Relaxed crystal structures

Bi2CoTe5 (I4/mmm), relaxed in r2SCAN+rVV10:
{"group": "I4/mmm", "cell": {"a": 4.378, "c": 25.294}, "sites": [["Bi", "4e", 0, 0, 0.3777], ["Co", "2a", 0, 0, 0], ["Te", "2b", 0, 0, 0.5], ["Te", "4e", 0, 0, 0.1017], ["Te", "4e", 0, 0, 0.2538]]}

Bi2CoTe5 (P-3m1), relaxed in r2SCAN+rVV10:
{"group": "P-3m1", "cell": {"a": 4.108, "c": 16.258}, "sites": [["Co", "1a", 0, 0, 0], ["Te", "2d", "1/3", "2/3", 0.0702], ["Te", "2d", "2/3", "1/3", 0.2518], ["Bi", "2d", "1/3", "2/3", 0.3663], ["Te", "1b", 0, 0, 0.5]]}

Bi2CoTe5 (P-3), relaxed in r2SCAN+rVV10:
{"group": "P-3", "cell": {"a": 7.559, "c": 20.382}, "sites": [["Co", "1a", 0, 0, 0], ["Co", "3e", 0.5, 0, 0], ["Te", "2d", "2/3", "1/3", 0.0591], ["Te", "6g", 0.1658, 0.3317, 0.0645], ["Te", "2c", 0, 0, 0.2261], ["Te", "2d", "1/3", "2/3", 0.2235], ["Te", "2d", "2/3", "1/3", 0.2259], ["Bi", "6g", 0.6599, -0.0031, 0.31], ["Te", "6g", 0.3286, 0.0004, 0.411], ["Bi", "2d", "1/3", "2/3", 0.4999]]}

Bi2CoTe5 (C2), relaxed in r2SCAN+rVV10:
{"group": "C2", "cell": {"a": 7.514, "b": 13.146, "c": 30.531, "beta": 82.94}, "sites": [["Te", "2a", 0, -0.0003, 0], ["Te", "2a", 0, 0.5, 0], ["Te", "4c", 0.2521, 0.2488, -0.0039], ["Co", "4c", -0.01, 0.1611, 0.0446], ["Co", "4c", 0.4653, 0.1613, 0.0448], ["Co", "4c", 0.2304, 0.4174, 0.0389], ["Te", "4c", 0.0114, 0.316, 0.093], ["Te", "4c", 0.3942, 0.3159, 0.0933], ["Te", "4c", 0.2068, 0.5805, 0.0868], ["Te", "4c", 0.708, 0.5602, 0.0839], ["Te", "4c", 0.143, 0.1253, 0.2006], ["Te", "4c", 0.1423, 0.4568, 0.2012], ["Te", "4c", 0.1452, 0.7902, 0.2004], ["Bi", "4c", 0.4494, 0.1246, 0.2578], ["Bi", "4c", 0.4502, 0.4574, 0.2575], ["Bi", "4c", 0.4492, 0.7908, 0.2582], ["Te", "4c", 0.7498, 0.1232, 0.3256], ["Te", "4c", 0.7499, 0.4577, 0.3258], ["Te", "4c", 0.7508, 0.7909, 0.3257], ["Bi", "4c", 0.0512, 0.1241, 0.3935], ["Bi", "4c", 0.051, 0.4573, 0.3936], ["Bi", "4c", 0.0513, 0.7908, 0.3936], ["Te", "4c", 0.3569, 0.124, 0.4506], ["Te", "4c", 0.3571, 0.4573, 0.4506], ["Te", "4c", 0.357, 0.7906, 0.4507]]}

Bi2CoTe5 (P1), relaxed in r2SCAN+rVV10:
{"group": "P1", "cell": {"a": 7.646, "b": 7.536, "c": 49.52, "alpha": 89.12, "beta": 89.6, "gamma": 120.34}, "sites": [["Co", "1a", 0.013, 0.013, -0.077], ["Co", "1a", 0.4964, -0.0095, -0.0774], ["Co", "1a", 0.52, 0.5166, -0.0811], ["Co", "1a", 0.4891, 0.4758, -0.0252], ["Co", "1a", -0.0014, 0.497, -0.0258], ["Co", "1a", 0.9823, 0.967, 0.0269], ["Co", "1a", 0.4917, 0.9883, 0.0274], ["Co", "1a", 0.4927, 0.4869, 0.0786], ["Co", "1a", 0.9764, 0.4644, 0.0792], ["Co", "1a", 0.9987, 0.9892, 0.0827], ["Te", "1a", 0.8055, 0.1073, -0.1092], ["Te", "1a", 0.8169, 0.7329, -0.1104], ["Te", "1a", 0.3459, 0.171, -0.1058], ["Te", "1a", 0.3066, 0.6548, -0.1023], ["Te", "1a", 0.1761, 0.3543, -0.0554], ["Te", "1a", 0.6754, 0.3454, -0.0559], ["Te", "1a", 0.6736, 0.8366, -0.0514], ["Te", "1a", 0.1757, 0.856, -0.0502], ["Te", "1a", 0.3138, 0.6256, 0.0031], ["Te", "1a", 0.803, 0.6153, 0.0041], ["Te", "1a", 0.3038, 0.1165, -0.0024], ["Te", "1a", 0.8144, 0.1263, -0.0015], ["Te", "1a", 0.6615, 0.8355, 0.0571], ["Te", "1a", 0.1607, 0.8262, 0.0575], ["Te", "1a", 0.16, 0.3194, 0.053], ["Te", "1a", 0.6626, 0.3391, 0.0519], ["Te", "1a", 0.2769, 0.5695, 0.111], ["Te", "1a", 0.2887, 0.1949, 0.1119], ["Te", "1a", 0.8183, 0.6358, 0.1074], ["Te", "1a", 0.7803, 0.1203, 0.1039], ["Te", "1a", 0.5517, 0.5397, 0.1762], ["Te", "1a", 0.8847, 0.2073, 0.1758], ["Te", "1a", 0.2153, 0.8701, 0.1759], ["Bi", "1a", 0.8789, 0.5342, 0.2109], ["Bi", "1a", 0.2114, 0.2006, 0.2107], ["Bi", "1a", 0.5448, 0.8675, 0.2107], ["Te", "1a", 0.2039, 0.5274, 0.2522], ["Te", "1a", 0.5356, 0.1935, 0.2522], ["Te", "1a", 0.8692, 0.8605, 0.2521], ["Bi", "1a", 0.5287, 0.5203, 0.2936], ["Bi", "1a", 0.8621, 0.1879, 0.2936], ["Bi", "1a", 0.196, 0.8543, 0.2936], ["Te", "1a", 0.8558, 0.5154, 0.3284], ["Te", "1a", 0.1888, 0.1817, 0.3284], ["Te", "1a", 0.5225, 0.8487, 0.3283], ["Te", "1a", 0.1773, 0.5048, 0.3882], ["Te", "1a", 0.5117, 0.1733, 0.3882], ["Te", "1a", 0.8436, 0.839, 0.3889], ["Bi", "1a", 0.4986, 0.4943, 0.4231], ["Bi", "1a", 0.8379, 0.1728, 0.4232], ["Bi", "1a", 0.178, 0.8337, 0.423], ["Te", "1a", 0.8318, 0.5008, 0.4645], ["Te", "1a", 0.1587, 0.1538, 0.4645], ["Te", "1a", 0.5002, 0.8269, 0.4645], ["Bi", "1a", 0.1564, 0.4863, 0.5009], ["Bi", "1a", 0.4919, 0.1565, 0.5009], ["Te", "1a", 0.4896, 0.489, 0.5374], ["Te", "1a", 0.8166, 0.142, 0.5373], ["Te", "1a", 0.1481, 0.8159, 0.5374], ["Bi", "1a", 0.8105, 0.47, 0.5787], ["Bi", "1a", 0.1498, 0.1485, 0.5787], ["Bi", "1a", 0.4704, 0.8091, 0.5789], ["Te", "1a", 0.1367, 0.4695, 0.6137], ["Te", "1a", 0.4712, 0.138, 0.6137], ["Te", "1a", 0.8048, 0.8037, 0.613], ["Te", "1a", 0.4603, 0.4614, 0.6736], ["Te", "1a", 0.7932, 0.1273, 0.6734], ["Te", "1a", 0.1266, 0.7943, 0.6735], ["Bi", "1a", 0.7872, 0.4548, 0.7083], ["Bi", "1a", 0.1208, 0.1222, 0.7083], ["Bi", "1a", 0.454, 0.789, 0.7083], ["Te", "1a", 0.114, 0.45, 0.7497], ["Te", "1a", 0.4445, 0.116, 0.7497], ["Te", "1a", 0.78, 0.7815, 0.7497], ["Bi", "1a", 0.4396, 0.4429, 0.7912], ["Bi", "1a", 0.7721, 0.1086, 0.7908], ["Bi", "1a", 0.1048, 0.7748, 0.7914], ["Te", "1a", 0.7651, 0.4329, 0.826], ["Te", "1a", 0.098, 0.105, 0.8257], ["Te", "1a", 0.4345, 0.773, 0.8261]]}

Bi2CoTe5 (P-1), relaxed in r2SCAN+rVV10:
{"group": "P-1", "cell": {"a": 7.562, "b": 7.561, "c": 39.979, "alpha": 86.41, "beta": 91.81, "gamma": 119.97}, "sites": [["Co", "2i", 0.0054, -0.0197, 0.0692], ["Co", "2i", 0.4974, -0.0202, 0.0692], ["Co", "2i", 0.0001, 0.4773, 0.0696], ["Co", "2i", 0.498, 0.4725, 0.0692], ["Te", "2i", 0.3334, 0.1553, 0.0357], ["Te", "2i", 0.8345, 0.1575, 0.0367], ["Te", "2i", 0.3309, 0.6536, 0.0368], ["Te", "2i", 0.8348, 0.6539, 0.0367], ["Te", "2i", 0.1675, 0.2996, 0.1024], ["Te", "2i", 0.6663, 0.2994, 0.1024], ["Te", "2i", 0.1674, 0.8005, 0.1024], ["Te", "2i", 0.6672, 0.8013, 0.0985], ["Te", "2i", 0.3328, 0.105, 0.1819], ["Te", "2i", -0.0006, 0.4382, 0.1822], ["Te", "2i", 0.6659, 0.7709, 0.1835], ["Bi", "2i", 0.6658, 0.1002, 0.2258], ["Bi", "2i", 0.0098, 0.7579, 0.2258], ["Bi", "2i", 0.3233, 0.4138, 0.2259], ["Te", "2i", -0.0055, 0.0687, 0.2774], ["Te", "2i", 0.3379, 0.7399, 0.2774], ["Te", "2i", 0.6667, 0.4122, 0.2774], ["Bi", "2i", 0.3335, 0.0591, 0.3229], ["Bi", "2i", 0.0003, 0.3922, 0.3229], ["Te", "2i", 0.6666, 0.0377, 0.3681], ["Te", "2i", -0.0059, 0.7106, 0.3681], ["Te", "2i", 0.3393, 0.383, 0.3681], ["Bi", "2i", 0.0064, 0.033, 0.4196], ["Bi", "2i", 0.3273, 0.6942, 0.4196], ["Bi", "2i", 0.6674, 0.354, 0.4196], ["Te", "2i", 0.3338, 0.013, 0.463], ["Te", "2i", 0.0008, 0.346, 0.463], ["Te", "2i", 0.667, 0.6796, 0.462]]}

Bi2TiTe5 (P-3), no spin, relaxed in r2SCAN+rVV10:
{"group": "P-3", "cell": {"a": 7.569, "c": 21.768}, "sites": [["Ti", "1a", 0, 0, 0], ["Ti", "3e", 0.5, 0, 0], ["Te", "2d", "2/3", "1/3", 0.0766], ["Te", "6g", 0.1664, 0.3327, 0.0787], ["Te", "2c", 0, 0, 0.2441], ["Te", "2d", "1/3", "2/3", 0.2423], ["Te", "2d", "2/3", "1/3", 0.245], ["Bi", "6g", 0.6605, -0.002, 0.3226], ["Te", "6g", 0.3286, 0.0003, 0.417], ["Bi", "2d", "1/3", "2/3", 0.5]]}

Bi2CoTe5 (C2), no spin, relaxed in r2SCAN+rVV10:
{"group": "C2", "cell": {"a": 7.538, "b": 13.181, "c": 49.657, "beta": 92.92}, "sites": [["Te", "2a", 0, 0.005, 0], ["Te", "2a", 0, 0.4909, 0], ["Te", "4c", 0.2976, 0.254, 0.0032], ["Co", "4c", 0.7497, 0.4074, 0.0257], ["Te", "4c", 0.017, 0.3189, 0.0528], ["Te", "4c", 0.5138, 0.322, 0.0551], ["Te", "4c", 0.268, 0.5661, 0.0525], ["Te", "4c", 0.77, 0.5709, 0.0552], ["Co", "4c", 0.0196, 0.1517, 0.0786], ["Co", "4c", 0.5338, 0.1537, 0.0788], ["Co", "4c", 0.2706, 0.4059, 0.0791], ["Co", "4c", 0.7824, 0.4072, 0.0805], ["Te", "4c", 0.0293, -0.012, 0.1059], ["Te", "4c", 0.5394, -0.0087, 0.1071], ["Te", "4c", 0.2837, 0.236, 0.106], ["Te", "4c", 0.7886, 0.2389, 0.1057], ["Te", "4c", 0.2115, 0.3337, 0.1752], ["Te", "4c", 0.2111, 0.6617, 0.1754], ["Te", "4c", 0.2198, 0.9979, 0.1755], ["Bi", "4c", 0.5596, 0.3312, 0.2098], ["Bi", "4c", 0.56, 0.6646, 0.2098], ["Bi", "4c", 0.5609, 0.9976, 0.2108], ["Te", "4c", 0.9073, 0.3297, 0.2515], ["Te", "4c", 0.9074, 0.6656, 0.2515], ["Te", "4c", 0.9116, 0.9979, 0.2515], ["Bi", "4c", 0.2571, 0.3311, 0.2929], ["Bi", "4c", 0.2569, 0.6645, 0.2928], ["Bi", "4c", 0.2581, 0.9977, 0.2929], ["Te", "4c", 0.6033, 0.3312, 0.3276], ["Te", "4c", 0.6033, 0.6644, 0.3275], ["Te", "4c", 0.6038, 0.9977, 0.3277], ["Te", "4c", 0.9588, 0.3313, 0.3874], ["Te", "4c", 0.9588, 0.6642, 0.3874], ["Te", "4c", 0.9595, 0.9978, 0.3881], ["Bi", "4c", 0.3019, 0.3279, 0.4222], ["Bi", "4c", 0.3019, 0.6676, 0.4222], ["Bi", "4c", 0.311, 0.9978, 0.4223], ["Te", "4c", 0.6506, 0.3333, 0.4636], ["Te", "4c", 0.6506, 0.6622, 0.4636], ["Te", "4c", 0.6599, 0.9978, 0.4637], ["Bi", "2b", 0, 0.3316, 0.5], ["Bi", "2b", 0, 0.664, 0.5]]}

Bi2CoTe5 (C2/m), relaxed in r2SCAN+rVV10:
{"group": "C2/m", "cell": {"a": 19.957, "b": 4.115, "c": 10.803, "beta": 147.14}, "sites": [["Co", "2a", 0, 0, 0], ["Te", "4i", 0.4216, 0, 0.7513], ["Te", "4i", 0.2032, 0, 0.1939], ["Bi", "4i", 0.6227, 0, 0.8764], ["Te", "2c", 0, 0, 0.5]]}

Bi2CoTe5 (P-1), relaxed in r2SCAN+rVV10:
{"group": "P-1", "cell": {"a": 7.554, "b": 7.56, "c": 20.5, "alpha": 95.61, "beta": 90.38, "gamma": 120.15}, "sites": [["Bi", "2i", 0.0383, 0.226, 0.1905], ["Bi", "2i", 0.3053, 0.4316, 0.8095], ["Bi", "2i", 0.3337, 0.1664, 0.9999], ["Bi", "2i", 0.3805, 0.9118, 0.1899], ["Co", "2i", 0.2514, 0.0032, 0.5007], ["Co", "2i", 0.2575, 0.5011, 0.5001], ["Te", "2i", 0.0167, 0.8597, 0.0891], ["Te", "2i", 0.0557, 0.6003, 0.2729], ["Te", "2i", 0.0729, 0.1426, 0.4353], ["Te", "2i", 0.0722, 0.6459, 0.4415], ["Te", "2i", 0.2794, 0.0668, 0.7238], ["Te", "2i", 0.3079, 0.7941, 0.9111], ["Te", "2i", 0.3455, 0.5321, 0.0892], ["Te", "2i", 0.3884, 0.2657, 0.2768], ["Te", "2i", 0.4318, 0.8589, 0.5648], ["Te", "2i", 0.4291, 0.3571, 0.5664]]}
